Relaxed structures: Si0.03125Ge0.96875/Si0.875Sn0.125 on Si(001)

Each layer is strained to the substrate's lattice, and an alloy is one quasirandom cell.

A superlattice of the two layers (Ge46Si45Sn5), relaxed in r2SCAN:
96
Lattice="7.682 0 0 0 7.682 0 0 0 34.3982" pbc="T T T"
Ge 7.67 3.837 0.644
Si 7.665 0.008 0.658
Ge 3.846 3.968 0.741
Ge 3.851 7.565 0.755
Ge 1.894 3.863 2.144
Ge 1.867 7.666 2.125
Ge 5.809 7.659 2.15
Ge 5.783 3.87 2.161
Ge 1.92 1.919 3.58
Ge 5.759 1.921 3.588
Ge 1.879 5.768 3.622
Ge 5.799 5.766 3.641
Ge 3.836 5.766 5.05
Ge 0 1.922 5.052
Ge 3.838 1.918 5.053
Ge 0.003 5.763 5.121
Ge 0.001 0.018 6.541
Ge 3.839 0 6.521
Ge 0.001 3.825 6.54
Ge 3.839 3.843 6.521
Ge 1.924 0.005 7.991
Ge 5.757 0.004 7.99
Ge 1.92 3.836 7.995
Ge 5.761 3.837 7.994
Ge 1.919 1.918 9.456
Ge 5.763 1.917 9.457
Ge 1.916 5.764 9.45
Ge 5.766 5.764 9.452
Ge 0.002 1.893 10.928
Ge 3.84 1.92 10.904
Ge 0.002 5.786 10.929
Ge 3.84 5.759 10.906
Si 0.005 -0.001 12.361
Ge 3.838 0.003 12.359
Ge 0.003 3.838 12.369
Ge 3.84 3.834 12.365
Ge 1.897 0.002 13.801
Ge 5.788 0.005 13.783
Ge 1.925 3.833 13.832
Ge 5.759 3.831 13.823
Ge 5.753 5.772 15.245
Ge 1.915 1.909 15.292
Ge 5.771 1.904 15.277
Ge 1.932 5.766 15.27
Ge 3.851 1.902 16.747
Ge 3.856 5.77 16.743
Ge 7.67 5.764 16.69
Ge 7.676 1.909 16.767
Si 3.865 3.837 18.139
Si 7.664 3.876 18.113
Si 7.678 7.635 18.14
Si 3.853 7.675 18.177
Si 1.909 3.87 19.434
Si 5.781 3.855 19.524
Si 1.908 7.64 19.503
Si 5.784 7.653 19.535
Si 1.806 1.946 20.734
Si 5.883 1.915 20.851
Si 1.938 5.717 20.887
Si 5.753 5.751 20.946
Si 0.064 1.942 22.264
Sn 3.789 1.937 22.271
Si 0.033 5.73 22.257
Si 3.817 5.718 22.328
Si 0.147 7.663 23.565
Si 0.039 3.853 23.68
Si 3.686 7.57 23.722
Si 3.825 3.921 23.837
Sn 5.802 0.063 25.05
Si 5.816 3.797 25.063
Si 1.885 3.877 25.171
Si 1.866 7.634 25.162
Si 1.811 1.917 26.469
Si 5.893 2.05 26.567
Si 1.893 5.756 26.619
Sn 5.756 5.661 26.746
Sn 3.824 1.949 28.015
Si 0.039 1.953 28.01
Si 0.141 5.753 28.134
Si 3.677 5.745 28.163
Si 0.026 0.014 29.407
Si 0.058 3.847 29.453
Si 3.811 7.606 29.55
Si 3.783 3.927 29.606
Si 5.809 3.887 30.825
Si 5.803 7.645 30.81
Si 1.873 0 30.871
Si 1.867 3.852 30.939
Si 5.878 1.919 32.113
Si 1.797 1.906 32.213
Si 1.882 5.785 32.291
Si 5.796 5.772 32.26
Sn 3.864 1.919 33.631
Si 7.651 1.891 33.639
Si 3.845 5.775 33.614
Si 7.671 5.795 33.678
